Relaxed crystal structures

Sn3Se7 (P-3m1), relaxed in r2SCAN+rVV10:
{"group": "P-3m1", "cell": {"a": 3.877, "c": 20.448}, "sites": [["Sn", "1a", 0, 0, 0], ["Sn", "2d", "1/3", "2/3", 0.2978], ["Se", "1b", 0, 0, 0.5], ["Se", "2c", 0, 0, 0.3781], ["Se", "2d", "1/3", "2/3", 0.0763], ["Se", "2d", "1/3", "2/3", 0.7775]]}

Sn3Se7 (P-3m1), relaxed in r2SCAN+rVV10:
{"group": "P-3m1", "cell": {"a": 3.818, "c": 62.07}, "sites": [["Se", "1a", 0, 0, 0], ["Se", "2d", "1/3", "2/3", 0.0246], ["Sn", "2c", 0, 0, 0.0977], ["Sn", "2c", 0, 0, 0.1982], ["Sn", "2c", 0, 0, 0.2988], ["Sn", "2c", 0, 0, 0.3994], ["Sn", "1b", 0, 0, 0.5], ["Se", "2d", "1/3", "2/3", 0.1231], ["Se", "2d", "1/3", "2/3", 0.2236], ["Se", "2d", "1/3", "2/3", 0.3242], ["Se", "2d", "1/3", "2/3", 0.4248], ["Se", "2d", "1/3", "2/3", 0.5254], ["Se", "2d", "1/3", "2/3", 0.626], ["Se", "2d", "1/3", "2/3", 0.7266], ["Se", "2d", "1/3", "2/3", 0.8272], ["Se", "2d", "1/3", "2/3", 0.9278]]}

Sn3Se7 (P-1), relaxed in r2SCAN+rVV10:
{"group": "P-1", "cell": {"a": 6.233, "b": 10.084, "c": 13.209, "alpha": 70.88, "beta": 89.89, "gamma": 89.97}, "sites": [["Sn", "1a", 0, 0, 0], ["Sn", "2i", 0.0001, 0.1987, 0.2017], ["Sn", "2i", 0, 0.3996, 0.9002], ["Sn", "2i", 0.0001, 0.6019, 0.5996], ["Sn", "2i", 0.0002, 0.8002, 0.3013], ["Se", "1b", 0, 0, 0.5], ["Se", "2i", 0.2532, 0.0006, 0.8326], ["Se", "2i", 0.2528, 0.1971, 0.5325], ["Se", "2i", 0.2533, 0.1993, 0.0341], ["Se", "2i", 0.2532, 0.3998, 0.2331], ["Se", "2i", 0.2531, 0.4005, 0.7324], ["Se", "2i", 0.2532, 0.5987, 0.4336], ["Se", "2i", 0.2531, 0.6009, 0.9321], ["Se", "2i", 0.2533, 0.8005, 0.1337], ["Se", "2i", 0.253, 0.8031, 0.631], ["Se", "2i", 0.2531, 0.9994, 0.3359]]}

Sn3Se7 (P1), relaxed in r2SCAN+rVV10:
{"group": "P1", "cell": {"a": 3.839, "b": 10.096, "c": 41.803, "alpha": 89.37, "beta": 90.53, "gamma": 79.4}, "sites": [["Sn", "1a", 0, 0, 0], ["Sn", "1a", 0.3284, 0.3331, -0.0003], ["Sn", "1a", 0.6652, 0.6657, -0.0025], ["Sn", "1a", 0.0151, -0.0077, 0.1479], ["Sn", "1a", 0.3483, 0.3257, 0.1477], ["Sn", "1a", 0.6817, 0.659, 0.1479], ["Sn", "1a", 0.0325, -0.0153, 0.2968], ["Sn", "1a", 0.3658, 0.318, 0.2968], ["Sn", "1a", 0.6992, 0.6513, 0.2968], ["Sn", "1a", 0.0499, -0.023, 0.4458], ["Sn", "1a", 0.3833, 0.3103, 0.4458], ["Sn", "1a", 0.7166, 0.6436, 0.4458], ["Sn", "1a", 0.0673, -0.0307, 0.5947], ["Sn", "1a", 0.4007, 0.3026, 0.5948], ["Sn", "1a", 0.7341, 0.636, 0.5948], ["Sn", "1a", 0.0829, -0.0377, 0.7442], ["Sn", "1a", 0.4205, 0.2958, 0.7438], ["Sn", "1a", 0.7545, 0.627, 0.7426], ["Se", "1a", 0.8897, 0.2208, 0.0376], ["Se", "1a", 0.2225, 0.556, 0.0359], ["Se", "1a", 0.5616, 0.8831, 0.0366], ["Se", "1a", 0.9082, 0.213, 0.1854], ["Se", "1a", 0.2418, 0.5456, 0.1855], ["Se", "1a", 0.5752, 0.8793, 0.1856], ["Se", "1a", 0.9259, 0.2049, 0.3345], ["Se", "1a", 0.2592, 0.5383, 0.3345], ["Se", "1a", 0.5925, 0.8716, 0.3345], ["Se", "1a", 0.9432, 0.1973, 0.4834], ["Se", "1a", 0.2766, 0.5305, 0.4834], ["Se", "1a", 0.6099, 0.8639, 0.4834], ["Se", "1a", 0.9608, 0.1892, 0.6325], ["Se", "1a", 0.2942, 0.5231, 0.6325], ["Se", "1a", 0.6271, 0.8565, 0.6324], ["Se", "1a", 0.9791, 0.1843, 0.7819], ["Se", "1a", 0.3178, 0.5172, 0.7808], ["Se", "1a", 0.6459, 0.8453, 0.7812], ["Se", "1a", 0.1039, 0.7821, 0.9605], ["Se", "1a", 0.7678, 0.4418, 0.961], ["Se", "1a", 0.4384, 0.1133, 0.9624], ["Se", "1a", 0.1219, 0.7721, 0.1102], ["Se", "1a", 0.788, 0.4392, 0.11], ["Se", "1a", 0.4553, 0.1049, 0.1101], ["Se", "1a", 0.1392, 0.7643, 0.2591], ["Se", "1a", 0.8058, 0.4311, 0.2591], ["Se", "1a", 0.4725, 0.0978, 0.2591], ["Se", "1a", 0.1566, 0.7567, 0.4081], ["Se", "1a", 0.8232, 0.4234, 0.4081], ["Se", "1a", 0.4899, 0.09, 0.4081], ["Se", "1a", 0.1741, 0.7489, 0.557], ["Se", "1a", 0.8408, 0.4156, 0.5571], ["Se", "1a", 0.5072, 0.0826, 0.557], ["Se", "1a", 0.1911, 0.7437, 0.7056], ["Se", "1a", 0.8622, 0.4063, 0.7055], ["Se", "1a", 0.5238, 0.0745, 0.7065], ["Se", "1a", 0.0116, 0.0826, 0.8936], ["Se", "1a", 0.3139, 0.2509, 0.8726], ["Se", "1a", 0.8732, 0.4386, 0.8551], ["Se", "1a", -0.0068, 0.5999, 0.8926], ["Se", "1a", 0.2795, 0.7518, 0.8635], ["Se", "1a", 0.8729, 0.9511, 0.85]]}

Sn3Se7 (C2/m), relaxed in r2SCAN+rVV10:
{"group": "C2/m", "cell": {"a": 13.854, "b": 3.87, "c": 20.494, "beta": 84.38}, "sites": [["Sn", "2a", 0, 0, 0], ["Sn", "2d", 0, 0.5, 0.5], ["Sn", "4i", 0.5863, 0, 0.1459], ["Sn", "4i", 0.0671, 0, 0.34], ["Se", "4i", 0.1625, 0, 0.0615], ["Se", "4i", 0.4231, 0, 0.0837], ["Se", "4i", 0.7505, 0, 0.2008], ["Se", "4i", -0.0028, 0, 0.2244], ["Se", "4i", 0.7073, 0, 0.3122], ["Se", "4i", 0.4363, 0, 0.3799], ["Se", "4i", 0.1326, 0, 0.462]]}

Sn3Se7 (P-1), relaxed in r2SCAN+rVV10:
{"group": "P-1", "cell": {"a": 6.629, "b": 6.619, "c": 42.507, "alpha": 87.24, "beta": 94.18, "gamma": 119.96}, "sites": [["Se", "2i", 0.2928, 0.0368, 0.0291], ["Se", "2i", -0.1635, 0.1895, 0.0165], ["Se", "2i", -0.2485, -0.3629, -0.0143], ["Se", "2i", -0.0025, 0.0419, 0.0956], ["Se", "2i", 0.3328, 0.7071, 0.0952], ["Se", "2i", 0.6669, 0.3766, 0.0949], ["Sn", "2i", 0.3475, 0.0371, 0.1322], ["Sn", "2i", 0.6805, 0.7042, 0.1326], ["Sn", "2i", 0.0138, 0.3701, 0.1327], ["Se", "2i", 0.6943, 0.0336, 0.1698], ["Se", "2i", 0.0296, 0.6998, 0.1696], ["Se", "2i", 0.3637, 0.3662, 0.1697], ["Se", "2i", 0.0588, 0.0252, 0.2422], ["Se", "2i", 0.3922, 0.6918, 0.2422], ["Se", "2i", 0.7256, 0.3587, 0.2423], ["Sn", "2i", 0.4078, 0.0216, 0.2794], ["Sn", "2i", 0.7411, 0.6882, 0.2794], ["Sn", "2i", 0.0744, 0.3549, 0.2794], ["Se", "2i", 0.7566, 0.0179, 0.3166], ["Se", "2i", 0.09, 0.6847, 0.3166], ["Se", "2i", 0.4233, 0.3512, 0.3166], ["Se", "2i", 0.1204, 0.0109, 0.3893], ["Se", "2i", 0.4537, 0.6775, 0.3893], ["Se", "2i", 0.7871, 0.3442, 0.3893], ["Sn", "2i", 0.4693, 0.0072, 0.4265], ["Sn", "2i", 0.8026, 0.6739, 0.4265], ["Sn", "2i", 0.1359, 0.3405, 0.4265], ["Se", "2i", 0.8181, 0.0035, 0.4637], ["Se", "2i", 0.1515, 0.6702, 0.4637], ["Se", "2i", 0.4848, 0.3369, 0.4637]]}

Sn3Se7 (P1), relaxed in r2SCAN+rVV10:
{"group": "P1", "cell": {"a": 7.653, "b": 7.656, "c": 42.663, "alpha": 89.88, "beta": 87.34, "gamma": 119.98}, "sites": [["Se", "1a", 0.4233, 0, 0.8998], ["Se", "1a", 0.2745, 0.1956, 0.8874], ["Se", "1a", -0.0746, -0.0208, 0.8929], ["Se", "1a", -0.1362, -0.0968, 0.8396], ["Se", "1a", 0.649, 0.5549, 0.8447], ["Se", "1a", 0.8519, 0.408, 0.8341], ["Se", "1a", 0.0602, 0.4804, 0.8759], ["Se", "1a", 0.3624, 0.778, 0.859], ["Sn", "1a", 0.184, 0.0901, 0.0004], ["Sn", "1a", 0.6842, 0.0904, 0.0008], ["Sn", "1a", 0.1837, 0.5906, 0.0008], ["Sn", "1a", 0.6859, 0.5923, 0.0014], ["Sn", "1a", 0.1332, 0.0644, 0.147], ["Sn", "1a", 0.6333, 0.0644, 0.147], ["Sn", "1a", 0.1332, 0.5644, 0.147], ["Sn", "1a", 0.6333, 0.5644, 0.1469], ["Sn", "1a", 0.0816, 0.0369, 0.2932], ["Sn", "1a", 0.5816, 0.0369, 0.2932], ["Sn", "1a", 0.0816, 0.5369, 0.2932], ["Sn", "1a", 0.5816, 0.5369, 0.2932], ["Sn", "1a", 0.03, 0.0094, 0.4395], ["Sn", "1a", 0.53, 0.0094, 0.4395], ["Sn", "1a", 0.03, 0.5094, 0.4395], ["Sn", "1a", 0.53, 0.5094, 0.4395], ["Sn", "1a", -0.0214, -0.018, 0.5857], ["Sn", "1a", 0.4786, -0.0181, 0.5857], ["Sn", "1a", -0.0214, 0.4819, 0.5857], ["Sn", "1a", 0.4785, 0.4819, 0.5857], ["Sn", "1a", -0.0739, -0.0463, 0.7317], ["Sn", "1a", 0.4254, -0.0466, 0.7312], ["Sn", "1a", -0.0746, 0.4538, 0.7323], ["Sn", "1a", 0.4257, 0.4541, 0.7318], ["Se", "1a", 0.3368, 0.4159, 0.0377], ["Se", "1a", 0.8385, 0.4164, 0.0381], ["Se", "1a", 0.3378, 0.9174, 0.0376], ["Se", "1a", 0.8394, 0.9197, 0.0379], ["Se", "1a", 0.287, 0.3909, 0.184], ["Se", "1a", 0.7868, 0.3908, 0.1839], ["Se", "1a", 0.287, 0.8907, 0.1839], ["Se", "1a", 0.7867, 0.8907, 0.184], ["Se", "1a", 0.2353, 0.3632, 0.3302], ["Se", "1a", 0.7353, 0.3632, 0.3302], ["Se", "1a", 0.2353, 0.8632, 0.3302], ["Se", "1a", 0.7353, 0.8632, 0.3302], ["Se", "1a", 0.1837, 0.3358, 0.4764], ["Se", "1a", 0.6837, 0.3358, 0.4764], ["Se", "1a", 0.1837, 0.8358, 0.4764], ["Se", "1a", 0.6837, 0.8358, 0.4764], ["Se", "1a", 0.1322, 0.3083, 0.6226], ["Se", "1a", 0.6324, 0.3083, 0.6227], ["Se", "1a", 0.1321, 0.8083, 0.6227], ["Se", "1a", 0.6322, 0.8083, 0.6227], ["Se", "1a", 0.0802, 0.2792, 0.7691], ["Se", "1a", 0.5759, 0.2762, 0.7688], ["Se", "1a", 0.08, 0.7823, 0.7687], ["Se", "1a", 0.577, 0.7805, 0.7687], ["Se", "1a", 0.5332, 0.2667, 0.9641], ["Se", "1a", 1.0289, 0.2637, 0.9637], ["Se", "1a", 0.5301, 0.7609, 0.9638], ["Se", "1a", 1.0276, 0.761, 0.9638], ["Se", "1a", 0.4795, 0.2379, 0.11], ["Se", "1a", 0.9797, 0.2381, 0.11], ["Se", "1a", 0.4796, 0.738, 0.11], ["Se", "1a", 0.9797, 0.7382, 0.11], ["Se", "1a", 0.428, 0.2105, 0.2562], ["Se", "1a", 0.928, 0.2105, 0.2562], ["Se", "1a", 0.428, 0.7105, 0.2562], ["Se", "1a", 0.928, 0.7105, 0.2562], ["Se", "1a", 0.3764, 0.183, 0.4025], ["Se", "1a", 0.8764, 0.183, 0.4025], ["Se", "1a", 0.3764, 0.683, 0.4025], ["Se", "1a", 0.8764, 0.683, 0.4025], ["Se", "1a", 0.325, 0.1555, 0.5487], ["Se", "1a", 0.8248, 0.1554, 0.5487], ["Se", "1a", 0.325, 0.6557, 0.5487], ["Se", "1a", 0.8249, 0.6556, 0.5487], ["Se", "1a", 0.2729, 0.1292, 0.6946], ["Se", "1a", 0.7744, 0.1291, 0.6949], ["Se", "1a", 0.2704, 0.6256, 0.6948], ["Se", "1a", 0.7721, 0.6267, 0.695]]}

SnSe2 (Ibam), no spin, relaxed in r2SCAN+rVV10:
{"group": "Ibam", "cell": {"a": 9.19, "b": 6.401, "c": 6.651}, "sites": [["Sn", "4a", 0, 0, 0.25], ["Se", "8j", 0.1383, 0.2286, 0]]}

Sn3Se7 (P1), relaxed in r2SCAN+rVV10:
{"group": "P1", "cell": {"a": 6.632, "b": 6.632, "c": 56.969, "alpha": 88.35, "beta": 89.42, "gamma": 119.92}, "sites": [["Se", "1a", 0.233, 0.462, 0.8838], ["Se", "1a", 0.2547, 0.7315, 0.91], ["Se", "1a", -0.1322, -0.0381, 0.9058], ["Se", "1a", -0.1465, -0.3878, 0.915], ["Se", "1a", -0.071, -0.4082, 0.8348], ["Se", "1a", -0.2424, -0.0494, 0.8661], ["Se", "1a", 0.0451, -0.0104, 0.84], ["Se", "1a", 0.2727, 0.5999, 0.8441], ["Sn", "1a", 0.1983, 0.2821, -0.0069], ["Sn", "1a", 0.5312, 0.9487, -0.0071], ["Sn", "1a", 0.8642, 0.6152, -0.008], ["Sn", "1a", 0.167, 0.2399, 0.1019], ["Sn", "1a", 0.5003, 0.9066, 0.1019], ["Sn", "1a", 0.8337, 0.5733, 0.1018], ["Sn", "1a", 0.1366, 0.1978, 0.2112], ["Sn", "1a", 0.4699, 0.8645, 0.2112], ["Sn", "1a", 0.8033, 0.5311, 0.2112], ["Sn", "1a", 0.1062, 0.1557, 0.3206], ["Sn", "1a", 0.4395, 0.8224, 0.3206], ["Sn", "1a", 0.7729, 0.489, 0.3206], ["Sn", "1a", 0.0758, 0.1136, 0.4299], ["Sn", "1a", 0.4091, 0.7803, 0.4299], ["Sn", "1a", 0.7425, 0.447, 0.4299], ["Sn", "1a", 0.0454, 0.0715, 0.5393], ["Sn", "1a", 0.3787, 0.7382, 0.5393], ["Sn", "1a", 0.7121, 0.4049, 0.5393], ["Sn", "1a", 0.015, 0.0294, 0.6487], ["Sn", "1a", 0.3483, 0.6961, 0.6487], ["Sn", "1a", 0.6817, 0.3629, 0.6487], ["Sn", "1a", -0.0154, -0.0125, 0.7582], ["Sn", "1a", 0.3186, 0.6529, 0.758], ["Sn", "1a", 0.6508, 0.3194, 0.758], ["Se", "1a", 0.5267, 0.2737, 0.0204], ["Se", "1a", 0.857, 0.9353, 0.0203], ["Se", "1a", 0.1866, 0.6049, 0.0203], ["Se", "1a", 0.4928, 0.2295, 0.1295], ["Se", "1a", 0.8259, 0.8957, 0.1295], ["Se", "1a", 0.1591, 0.5626, 0.1295], ["Se", "1a", 0.4622, 0.1872, 0.2389], ["Se", "1a", 0.7956, 0.8538, 0.2389], ["Se", "1a", 0.1289, 0.5205, 0.2389], ["Se", "1a", 0.4318, 0.1451, 0.3482], ["Se", "1a", 0.7652, 0.8117, 0.3482], ["Se", "1a", 0.0985, 0.4784, 0.3482], ["Se", "1a", 0.4014, 0.103, 0.4576], ["Se", "1a", 0.7348, 0.7696, 0.4576], ["Se", "1a", 0.0681, 0.4363, 0.4576], ["Se", "1a", 0.3711, 0.0609, 0.567], ["Se", "1a", 0.7044, 0.7276, 0.567], ["Se", "1a", 0.0377, 0.3942, 0.567], ["Se", "1a", 0.3406, 0.0188, 0.6763], ["Se", "1a", 0.674, 0.6854, 0.6763], ["Se", "1a", 0.0072, 0.3523, 0.6763], ["Se", "1a", 0.3142, -0.0215, 0.7858], ["Se", "1a", 0.6405, 0.6416, 0.7858], ["Se", "1a", -0.0234, 0.3068, 0.7856], ["Se", "1a", 0.8727, 0.2882, 0.9649], ["Se", "1a", 0.2104, 0.9641, 0.965], ["Se", "1a", 0.5352, 0.6249, 0.9651], ["Se", "1a", 0.8414, 0.2503, 0.0742], ["Se", "1a", 0.1749, 0.9175, 0.0742], ["Se", "1a", 0.5077, 0.5839, 0.0742], ["Se", "1a", 0.811, 0.2084, 0.1836], ["Se", "1a", 0.1443, 0.8752, 0.1836], ["Se", "1a", 0.4776, 0.5418, 0.1836], ["Se", "1a", 0.7806, 0.1664, 0.2929], ["Se", "1a", 0.1139, 0.833, 0.2929], ["Se", "1a", 0.4472, 0.4997, 0.2929], ["Se", "1a", 0.7502, 0.1243, 0.4023], ["Se", "1a", 0.0835, 0.7909, 0.4023], ["Se", "1a", 0.4168, 0.4576, 0.4023], ["Se", "1a", 0.7198, 0.0822, 0.5116], ["Se", "1a", 0.0531, 0.7489, 0.5116], ["Se", "1a", 0.3864, 0.4155, 0.5116], ["Se", "1a", 0.6894, 0.0401, 0.621], ["Se", "1a", 0.0227, 0.7068, 0.621], ["Se", "1a", 0.3559, 0.3734, 0.621], ["Se", "1a", 0.6589, -0.0032, 0.7303], ["Se", "1a", -0.0074, 0.6654, 0.7306], ["Se", "1a", 0.3255, 0.3304, 0.7303]]}

Se (P-3m1), no spin, relaxed in r2SCAN+rVV10:
{"group": "P-3m1", "cell": {"a": 3.722, "c": 5.979}, "sites": [["Se", "1a", 0, 0, 0], ["Se", "2d", "1/3", "2/3", 0.2625]]}

Sn3Se7 (C2/m), relaxed in r2SCAN+rVV10:
{"group": "C2/m", "cell": {"a": 14.241, "b": 3.866, "c": 21.129, "beta": 112.01}, "sites": [["Sn", "2a", 0, 0, 0], ["Sn", "2d", 0, 0.5, 0.5], ["Sn", "4i", 0.4759, 0, 0.1489], ["Sn", "4i", 0.9623, 0, 0.3036], ["Se", "4i", 0.1028, 0, 0.1363], ["Se", "4i", 0.5833, 0, 0.2856], ["Se", "4i", 0.0703, 0, 0.4365], ["Se", "4i", 0.3729, 0, 0.0125], ["Se", "4i", 0.852, 0, 0.1646], ["Se", "4i", 0.3245, 0, 0.3042], ["Se", "4i", 0.3119, 0, 0.4098]]}

Sn3Se7 (P-1), relaxed in r2SCAN+rVV10:
{"group": "P-1", "cell": {"a": 3.847, "b": 6.606, "c": 42.147, "alpha": 89.88, "beta": 87.38, "gamma": 89.71}, "sites": [["Sn", "2i", 0.065, 0.0802, 0.3702], ["Sn", "2i", 0.1395, 0.0826, 0.2225], ["Sn", "2i", 0.2142, 0.0851, 0.075], ["Sn", "2i", 0.2858, 0.4149, 0.925], ["Sn", "2i", 0.3605, 0.4174, 0.7775], ["Sn", "2i", 0.4348, 0.4179, 0.6297], ["Se", "2i", 0.0461, 0.748, 0.408], ["Se", "2i", 0.0841, 0.4152, 0.333], ["Se", "2i", 0.1451, 0.6015, 0.5201], ["Se", "2i", 0.1205, 0.7485, 0.26], ["Se", "2i", 0.1584, 0.4167, 0.1852], ["Se", "2i", 0.1561, 0.1009, 0.4792], ["Se", "2i", 0.1953, 0.751, 0.1124], ["Se", "2i", 0.2331, 0.4193, 0.0377], ["Se", "2i", 0.2669, 0.0807, 0.9623], ["Se", "2i", 0.3047, 0.749, 0.8876], ["Se", "2i", 0.3416, 0.0832, 0.8148], ["Se", "2i", 0.3795, 0.7514, 0.74], ["Se", "2i", 0.4157, 0.0851, 0.6671], ["Se", "2i", 0.4543, 0.7525, 0.5924]]}
